Relaxed structures: Pm-3m Ti3AlC(110) on Fm-3m DyH2(110)

3 cells of Ti3AlC(110) on 4 of DyH2(110), with [1-11] along [1-10]; the film is strained by +1.4% and +1.4% in the plane and −0.9% along its normal. The learned potential PET-MAD placed the film on the substrate, for up to three pairs of terminations. DFT then relaxed up to 6 Å on each side of the interface, with the rest of the substrate held and the rest of the film rigid, and the same atoms of each slab alone.

The interface (12 Al, 12 C, 28 Dy, 56 H and 36 Ti atoms), relaxed in r2SCAN+rVV10:
144
Lattice="7.309 0 0 0 10.3365 0 0 0 38.4" pbc="T T F"
H 1.835 1.234 7.653
H 5.489 1.234 7.653
H 1.838 3.935 7.652
H 5.493 3.935 7.652
H 1.835 6.403 7.653
H 5.489 6.403 7.653
H 1.838 9.104 7.652
H 5.493 9.104 7.652
Dy 0.01 5.166 7.966
Dy 3.665 5.166 7.966
Dy 0.01 10.334 7.966
Dy 3.665 10.334 7.966
H 0.004 1.304 9.629
H 3.659 1.304 9.629
Dy 1.831 2.584 9.576
Dy 5.486 2.584 9.576
H 0.002 3.865 9.632
H 3.656 3.865 9.632
H 0.004 6.472 9.629
H 3.659 6.472 9.629
Dy 1.831 7.752 9.576
Dy 5.486 7.752 9.576
H 0.002 9.033 9.632
H 3.656 9.033 9.632
Dy 0.001 -0.001 11.477
Dy 3.656 -0.001 11.477
H 1.827 1.314 11.464
H 5.481 1.314 11.464
H 1.827 3.856 11.461
H 5.481 3.856 11.461
Dy 0.001 5.168 11.477
Dy 3.656 5.168 11.477
H 1.827 6.482 11.464
H 5.481 6.482 11.464
H 1.827 9.025 11.461
H 5.481 9.025 11.461
H 0 1.292 13.301
H 3.655 1.292 13.301
Dy 1.827 2.584 13.301
Dy 5.482 2.584 13.301
H 0 3.876 13.301
H 3.655 3.876 13.301
H 0 6.46 13.301
H 3.655 6.46 13.301
Dy 1.827 7.752 13.301
Dy 5.482 7.752 13.301
H 0 9.044 13.301
H 3.655 9.044 13.301
Dy 7.304 0.003 15.13
H 1.835 1.287 15.131
H 1.825 3.877 15.125
Dy 3.661 5.171 15.145
Dy 7.303 5.164 15.145
H 1.829 6.457 15.124
H 1.819 9.048 15.131
Dy 3.66 10.331 15.131
H 5.478 1.304 15.162
H 5.484 3.863 15.15
H 5.48 6.472 15.15
H 5.486 9.03 15.164
H -0.001 1.337 16.932
Dy 1.831 2.581 16.948
H 3.663 3.815 16.912
H 7.301 6.518 16.915
Dy 1.824 7.752 16.945
H 3.655 8.997 16.932
H 3.641 1.242 16.973
Dy 5.489 2.59 17.017
H 0.012 3.909 16.971
H 3.643 6.425 16.97
Dy 5.474 7.743 17.019
H 0.012 9.089 16.971
Dy 0.048 0.171 18.747
H 5.352 1.205 18.738
Dy 3.577 4.992 18.731
Dy 0.079 5.342 18.735
H 1.867 1.385 18.833
H 1.756 3.776 18.816
H 5.622 3.968 18.784
H 5.341 6.364 18.788
H 1.9 6.554 18.811
H 1.789 8.943 18.832
H 5.613 9.121 18.75
Dy 3.606 10.159 18.751
Ti 1.778 2.573 20.381
Ti 1.885 7.752 20.377
Ti 4.664 1.427 20.547
Ti 6.237 3.784 20.591
Ti 4.727 6.532 20.599
Ti 6.317 8.914 20.561
C 3.065 1.745 21.845
Al 1.835 5.162 21.751
C 0.607 8.573 21.85
Ti 1.837 10.326 21.882
Al 6.858 1.526 21.996
C 5.487 5.157 21.956
Al 4.124 8.784 22.006
Ti 4.052 3.613 22.067
Ti 6.917 6.709 22.062
Ti 1.773 2.536 23.338
Ti 1.897 7.774 23.338
Ti 4.297 0.96 23.401
Ti 6.606 4.177 23.435
Ti 4.375 6.136 23.439
Ti 6.686 9.356 23.406
C 0.629 3.432 24.85
Ti 1.837 5.156 24.752
Al 1.836 10.325 24.806
C 5.489 10.327 24.837
Ti 6.712 1.695 24.93
Al 4.24 3.446 24.87
C 3.04 6.883 24.851
Al 6.741 6.866 24.87
Ti 4.27 8.617 24.931
Ti 4.271 0.85 26.31
Ti 1.837 2.572 26.305
Ti 6.708 4.295 26.31
Ti 4.274 6.017 26.305
Ti 1.835 7.74 26.31
Ti 6.71 9.463 26.305
Ti 4.272 3.433 27.684
Ti 6.708 6.879 27.684
Ti 1.835 10.324 27.684
C 3.052 1.712 27.761
Al 6.705 1.715 27.79
Al 1.833 5.161 27.79
C 5.488 5.158 27.761
C 0.615 8.603 27.761
Al 4.269 8.606 27.79
Ti 4.239 0.876 29.295
Ti 1.869 2.547 29.294
Ti 6.675 4.321 29.295
Ti 4.305 5.993 29.294
Ti 1.802 7.767 29.295
Ti 6.741 9.438 29.294
Al 4.271 3.434 30.464
Al 6.708 6.879 30.464
Al 1.835 10.325 30.464
C 0.62 3.439 30.606
C 3.057 6.885 30.606
C 5.493 10.33 30.606
Ti 6.713 1.712 30.74
Ti 1.84 5.157 30.74
Ti 4.277 8.603 30.74

The strained slab of Pm-3m Ti3AlC(110) alone (12 Al, 12 C and 36 Ti atoms), relaxed in r2SCAN+rVV10:
60
Lattice="7.309 0 0 0 10.3365 0 0 0 24" pbc="T T F"
Ti 4.315 0.835 6.936
Ti 1.799 2.575 6.934
Ti 6.751 4.28 6.936
Ti 4.236 6.021 6.934
Ti 1.879 7.726 6.936
Ti 6.672 9.466 6.934
C 3.057 1.706 8.213
Al 6.711 1.705 8.215
Al 1.839 5.151 8.215
C 5.493 5.151 8.213
C 0.62 8.597 8.213
Al 4.275 8.596 8.215
Ti 4.275 3.428 8.378
Ti 6.711 6.874 8.378
Ti 1.838 10.319 8.378
Ti 4.271 0.853 9.725
Ti 1.84 2.56 9.722
Ti 6.708 4.299 9.725
Ti 4.276 6.005 9.722
Ti 1.835 7.744 9.725
Ti 6.713 9.451 9.722
Ti 6.712 1.705 11.212
C 0.62 3.429 11.186
Al 4.275 3.428 11.178
Ti 1.839 5.151 11.212
C 3.057 6.874 11.186
Al 6.711 6.874 11.178
Ti 4.276 8.596 11.212
Al 1.839 10.319 11.178
C 5.493 10.32 11.186
Ti 4.276 0.843 12.646
Ti 1.841 2.566 12.641
Ti 6.712 4.289 12.646
Ti 4.278 6.011 12.641
Ti 1.839 7.734 12.646
Ti 6.714 9.457 12.641
Ti 4.276 3.427 14.02
Ti 6.712 6.872 14.02
Ti 1.839 10.318 14.02
C 3.056 1.706 14.097
Al 6.71 1.709 14.126
Al 1.837 5.155 14.126
C 5.492 5.152 14.097
C 0.62 8.597 14.097
Al 4.273 8.6 14.126
Ti 4.243 0.87 15.631
Ti 1.873 2.541 15.63
Ti 6.679 4.315 15.631
Ti 4.309 5.986 15.63
Ti 1.806 7.761 15.631
Ti 6.746 9.432 15.63
Al 4.276 3.427 16.8
Al 6.712 6.873 16.8
Al 1.839 10.318 16.8
C 0.625 3.433 16.942
C 3.061 6.878 16.942
C 5.497 10.324 16.942
Ti 6.717 1.706 17.076
Ti 1.844 5.151 17.076
Ti 4.281 8.597 17.076

The interface (12 Al, 12 C, 28 Dy, 56 H and 36 Ti atoms), relaxed in r2SCAN+rVV10:
144
Lattice="7.309 0 0 0 10.3365 0 0 0 38.4" pbc="T T F"
H 1.835 1.234 7.344
H 5.489 1.234 7.344
H 1.838 3.935 7.344
H 5.493 3.935 7.344
H 1.835 6.403 7.344
H 5.489 6.403 7.344
H 1.838 9.104 7.344
H 5.493 9.104 7.344
Dy 0.01 5.166 7.658
Dy 3.665 5.166 7.658
Dy 0.01 10.334 7.658
Dy 3.665 10.334 7.658
H 0.004 1.304 9.32
H 3.659 1.304 9.32
Dy 1.831 2.584 9.268
Dy 5.486 2.584 9.268
H 0.002 3.865 9.323
H 3.656 3.865 9.323
H 0.004 6.472 9.32
H 3.659 6.472 9.32
Dy 1.831 7.752 9.268
Dy 5.486 7.752 9.268
H 0.002 9.033 9.323
H 3.656 9.033 9.323
Dy 0.001 -0.001 11.168
Dy 3.656 -0.001 11.168
H 1.827 1.314 11.156
H 5.481 1.314 11.156
H 1.827 3.856 11.153
H 5.481 3.856 11.153
Dy 0.001 5.168 11.168
Dy 3.656 5.168 11.168
H 1.827 6.482 11.156
H 5.481 6.482 11.156
H 1.827 9.025 11.153
H 5.481 9.025 11.153
H 0 1.292 12.993
H 3.655 1.292 12.993
Dy 1.827 2.584 12.993
Dy 5.482 2.584 12.993
H 0 3.876 12.993
H 3.655 3.876 12.993
H 0 6.46 12.993
H 3.655 6.46 12.993
Dy 1.827 7.752 12.993
Dy 5.482 7.752 12.993
H 0 9.044 12.993
H 3.655 9.044 12.993
Dy 3.653 0.013 14.784
Dy 0 5.137 14.788
H 1.844 6.425 14.782
H 5.481 6.438 14.795
H 1.809 9.076 14.769
H 5.497 9.058 14.813
Dy 0.011 0.038 14.904
H 1.831 1.333 14.862
H 5.483 1.324 14.882
H 1.85 3.84 14.873
H 5.484 3.832 14.88
Dy 3.668 5.15 14.874
H 3.649 8.886 16.418
H 0 6.529 16.49
Dy 1.799 7.765 16.528
H 3.638 1.227 16.617
H 0.028 3.844 16.612
Dy 5.506 7.743 16.627
H 3.666 6.454 16.697
H 7.264 9.07 16.692
Dy 1.881 2.593 16.797
Dy 5.489 2.596 16.776
H 3.716 3.916 16.774
H 7.307 1.252 16.892
Dy 0.215 5.338 18.215
Dy 3.451 9.996 18.2
H 1.974 4.149 18.293
H 5.334 9.013 18.317
H 5.664 4.168 18.368
H 1.948 6.659 18.448
H 1.538 8.979 18.388
H 5.106 1.11 18.482
H 2.324 1.42 18.684
Dy 3.758 5.392 18.735
H 5.67 6.667 18.67
Dy 6.951 10.211 18.786
Ti 3.873 1.669 19.946
Ti 1.551 7.855 19.901
Ti 6.15 3.94 20.168
Ti 6.12 7.106 20.666
C 0.076 8.864 20.936
C 4.925 5.353 21.024
Al 3.705 8.998 21.214
Ti 1.391 0.223 21.321
C 2.459 2.002 21.321
Al 1.134 5.443 21.292
Al 6.11 1.804 21.517
Ti 3.617 3.755 21.451
Ti 3.653 6.414 22.388
Ti 6.106 9.645 22.496
Ti 1.117 2.865 22.57
Ti 1.156 7.989 22.665
Ti 3.674 1.145 22.818
Ti 6.074 4.615 22.756
Al 1.253 0.212 24.121
C 4.978 0.166 24.108
C 0.053 3.666 24.14
Ti 1.306 5.375 24.127
C 2.512 7.098 24.059
Al 6.128 7.12 24.081
Ti 3.679 8.849 24.127
Ti 6.134 1.929 24.238
Al 3.71 3.673 24.183
Ti 3.743 1.05 25.585
Ti 1.31 2.774 25.582
Ti 6.18 4.495 25.585
Ti 3.746 6.22 25.582
Ti 1.307 7.941 25.585
Ti 6.183 9.665 25.582
Ti 1.278 0.21 26.977
C 2.518 1.917 27.038
Al 6.124 1.954 27.049
Ti 3.714 3.655 26.977
Al 1.251 5.399 27.049
C 4.955 5.363 27.038
Ti 6.15 7.101 26.977
C 0.082 8.809 27.038
Al 3.688 8.845 27.049
Ti 1.221 2.837 28.379
Ti 3.658 6.283 28.379
Ti 6.094 9.728 28.379
Ti 3.62 1.143 28.653
Ti 6.056 4.589 28.653
Ti 1.184 8.034 28.653
Al 1.173 0.288 29.779
Al 3.61 3.734 29.779
Al 6.046 7.179 29.779
Ti 6.121 1.959 29.908
Ti 1.248 5.404 29.908
Ti 3.684 8.85 29.908
C 4.928 0.216 30.049
C 0.055 3.662 30.049
C 2.492 7.107 30.049
Ti 1.423 2.692 31.041
Ti 3.86 6.137 31.041
Ti 6.296 9.583 31.041

The strained slab of Pm-3m Ti3AlC(110) alone (12 Al, 12 C and 36 Ti atoms), relaxed in r2SCAN+rVV10:
60
Lattice="7.309 0 0 0 10.3365 0 0 0 24" pbc="T T F"
Ti 3.858 0.977 6.501
Ti 6.295 4.422 6.501
Ti 1.422 7.868 6.501
C 2.477 1.956 7.458
C 4.913 5.401 7.458
C 0.041 8.847 7.458
Ti 1.283 0.216 7.658
Ti 3.719 3.661 7.658
Ti 6.156 7.107 7.658
Al 6.04 2.016 7.796
Al 1.167 5.461 7.796
Al 3.603 8.907 7.796
Ti 1.205 2.854 8.902
Ti 3.641 6.299 8.902
Ti 6.077 9.745 8.902
Ti 3.647 1.123 9.171
Ti 6.083 4.569 9.171
Ti 1.21 8.014 9.171
Al 1.267 0.221 10.514
C 4.969 0.189 10.528
C 0.097 3.634 10.528
Al 3.704 3.667 10.514
C 2.533 7.08 10.528
Al 6.14 7.112 10.514
Ti 6.168 1.925 10.608
Ti 1.295 5.371 10.608
Ti 3.732 8.816 10.609
Ti 3.761 1.039 12.002
Ti 1.328 2.763 11.998
Ti 6.197 4.484 12.002
Ti 3.764 6.209 11.998
Ti 1.325 7.93 12.002
Ti 6.201 9.654 11.998
Ti 1.295 0.199 13.393
Ti 3.732 3.644 13.393
Ti 6.168 7.09 13.393
C 2.536 1.907 13.454
Al 6.142 1.943 13.466
Al 1.269 5.388 13.466
C 4.973 5.352 13.454
C 0.1 8.797 13.454
Al 3.705 8.834 13.466
Ti 1.239 2.826 14.796
Ti 3.675 6.272 14.796
Ti 6.112 9.717 14.796
Ti 3.638 1.133 15.069
Ti 6.074 4.578 15.069
Ti 1.202 8.024 15.069
Al 1.191 0.277 16.195
Al 3.628 3.723 16.195
Al 6.064 7.168 16.195
Ti 6.138 1.948 16.325
Ti 1.266 5.393 16.325
Ti 3.702 8.839 16.325
C 4.946 0.205 16.465
C 0.073 3.651 16.465
C 2.51 7.096 16.465
Ti 1.441 2.681 17.458
Ti 3.878 6.126 17.458
Ti 6.314 9.572 17.458

The interface (12 Al, 12 C, 28 Dy, 56 H and 36 Ti atoms), relaxed in r2SCAN+rVV10:
144
Lattice="7.309 0 0 0 10.3365 0 0 0 38.4" pbc="T T F"
H 1.835 1.234 7.574
H 5.489 1.234 7.574
H 1.838 3.935 7.574
H 5.493 3.935 7.574
H 1.835 6.403 7.574
H 5.489 6.403 7.574
H 1.838 9.104 7.574
H 5.493 9.104 7.574
Dy 0.01 5.166 7.887
Dy 3.665 5.166 7.887
Dy 0.01 10.334 7.887
Dy 3.665 10.334 7.887
Dy 1.831 2.584 9.498
Dy 5.486 2.584 9.498
Dy 1.831 7.752 9.498
Dy 5.486 7.752 9.498
H 0.004 1.304 9.55
H 3.659 1.304 9.55
H 0.002 3.865 9.553
H 3.656 3.865 9.553
H 0.004 6.472 9.55
H 3.659 6.472 9.55
H 0.002 9.033 9.553
H 3.656 9.033 9.553
Dy 0.001 -0.001 11.398
Dy 3.656 -0.001 11.398
H 1.827 1.314 11.385
H 5.481 1.314 11.385
H 1.827 3.856 11.382
H 5.481 3.856 11.382
Dy 0.001 5.168 11.398
Dy 3.656 5.168 11.398
H 1.827 6.482 11.385
H 5.481 6.482 11.385
H 1.827 9.025 11.382
H 5.481 9.025 11.382
H 0 1.292 13.223
H 3.655 1.292 13.223
Dy 1.827 2.584 13.223
Dy 5.482 2.584 13.223
H 0 3.876 13.223
H 3.655 3.876 13.223
H 0 6.46 13.223
H 3.655 6.46 13.223
Dy 1.827 7.752 13.223
Dy 5.482 7.752 13.223
H 0 9.044 13.223
H 3.655 9.044 13.223
H 5.479 1.273 15.045
H 1.832 3.886 15.046
H 5.478 3.888 15.037
Dy 3.663 5.186 15.011
Dy 7.296 5.185 15.026
Dy 0.019 10.314 15.05
Dy 3.634 10.315 15.05
H 1.83 1.314 15.06
H 1.829 6.458 15.072
H 5.482 6.472 15.089
H 1.826 9.007 15.073
H 5.479 9.039 15.084
H 0.032 1.29 16.831
Dy 1.764 2.611 16.847
H 3.614 1.373 16.854
Dy 5.546 2.598 16.866
H 3.717 3.8 16.851
H 7.258 3.906 16.902
H 3.642 6.426 16.921
H 0.043 6.463 16.927
Dy 5.5 7.693 16.925
Dy 1.83 7.774 16.933
H 3.707 8.995 16.909
H 7.278 9.009 16.886
H 1.844 4.747 17.492
H 5.499 1.02 18.204
H 5.446 6.226 18.471
H 1.886 9.18 18.511
Dy 3.652 0.055 18.591
H 5.542 3.88 18.725
Dy 3.665 5 18.655
Dy 0.074 10.334 18.7
Dy 0.061 5.246 18.838
H 1.526 1.676 18.903
H 2.018 6.538 18.927
H 5.464 9.172 18.859
Ti 0.588 2.511 20.541
C 1.685 4.369 20.489
C 3.983 7.78 20.645
C 6.545 0.912 20.728
Ti 2.484 6.312 20.826
Al 0.299 7.802 20.784
Ti 5.37 9.266 20.814
Al 5.427 4.076 20.943
Al 2.76 0.95 21.164
Ti 2.935 3.566 22.019
Ti 5.179 6.682 21.997
Ti 5.241 1.646 22.127
Ti 0.364 5.067 22.096
Ti 2.855 8.734 22.123
Ti 0.386 10.307 22.153
Ti 0.374 7.717 23.543
Al 0.384 2.585 23.6
C 4.008 2.58 23.597
Al 2.805 6.029 23.629
C 6.45 6.021 23.565
C 1.576 9.445 23.638
Ti 5.259 4.276 23.724
Al 5.228 9.457 23.665
Ti 2.779 0.872 23.791
Ti 5.22 1.739 25.109
Ti 2.805 3.453 25.081
Ti 0.357 5.189 25.093
Ti 5.247 6.885 25.073
Ti 2.766 8.597 25.122
Ti 0.347 10.308 25.099
Ti 0.363 2.575 26.545
Ti 2.799 6.02 26.545
Ti 5.236 9.466 26.545
Al 2.797 0.856 26.558
C 6.452 0.853 26.55
C 1.579 4.299 26.55
Al 5.234 4.301 26.558
Al 0.361 7.747 26.558
C 4.015 7.744 26.55
Ti 5.245 1.708 27.999
Ti 2.792 3.444 27.995
Ti 0.372 5.153 27.999
Ti 5.229 6.889 27.995
Ti 2.808 8.599 27.999
Ti 0.356 10.335 27.995
Ti 2.798 0.852 29.436
C 4.014 2.575 29.428
Ti 5.235 4.297 29.436
C 6.451 6.02 29.428
Ti 0.362 7.743 29.436
C 1.578 9.466 29.428
Al 0.363 2.577 29.561
Al 2.799 6.023 29.561
Al 5.236 9.468 29.561
Ti 5.196 1.74 30.828
Ti 2.837 3.411 30.829
Ti 0.323 5.185 30.828
Ti 5.273 6.857 30.829
Ti 2.759 8.631 30.828
Ti 0.4 10.302 30.829

The strained slab of Pm-3m Ti3AlC(110) alone (12 Al, 12 C and 36 Ti atoms), relaxed in r2SCAN+rVV10:
60
Lattice="7.309 0 0 0 10.3365 0 0 0 24" pbc="T T F"
Ti 0.36 2.563 6.842
Ti 2.796 6.009 6.841
Ti 5.232 9.454 6.842
C 6.449 0.839 6.975
C 1.576 4.285 6.975
C 4.012 7.731 6.975
Al 2.795 0.841 7.177
Al 5.231 4.286 7.177
Al 0.359 7.732 7.177
Ti 5.198 1.728 8.318
Ti 2.829 3.399 8.317
Ti 0.325 5.173 8.318
Ti 5.265 6.844 8.317
Ti 2.761 8.619 8.318
Ti 0.393 10.29 8.317
Al 0.358 2.563 9.856
C 4.013 2.563 9.866
Al 2.794 6.009 9.856
C 6.449 6.009 9.866
C 1.576 9.454 9.866
Al 5.231 9.454 9.856
Ti 2.794 0.841 9.962
Ti 5.231 4.287 9.962
Ti 0.358 7.732 9.961
Ti 5.219 1.712 11.353
Ti 2.806 3.416 11.352
Ti 0.346 5.157 11.353
Ti 5.242 6.862 11.352
Ti 2.782 8.602 11.353
Ti 0.369 10.307 11.352
Al 2.794 0.842 12.805
C 6.448 0.84 12.797
Ti 0.359 2.561 12.792
C 1.575 4.286 12.797
Al 5.23 4.288 12.805
Ti 2.795 6.007 12.792
Al 0.357 7.733 12.805
C 4.011 7.731 12.797
Ti 5.232 9.452 12.792
Ti 5.241 1.694 14.245
Ti 2.789 3.431 14.242
Ti 0.368 5.14 14.245
Ti 5.225 6.876 14.242
Ti 2.805 8.585 14.245
Ti 0.352 10.322 14.242
Ti 2.794 0.839 15.682
C 4.011 2.562 15.675
Ti 5.231 4.284 15.682
C 6.447 6.007 15.675
Ti 0.358 7.73 15.682
C 1.574 9.453 15.675
Al 0.359 2.564 15.807
Al 2.795 6.01 15.807
Al 5.232 9.455 15.807
Ti 5.192 1.727 17.075
Ti 2.833 3.398 17.076
Ti 0.319 5.172 17.075
Ti 5.269 6.844 17.076
Ti 2.755 8.618 17.075
Ti 0.396 10.289 17.076
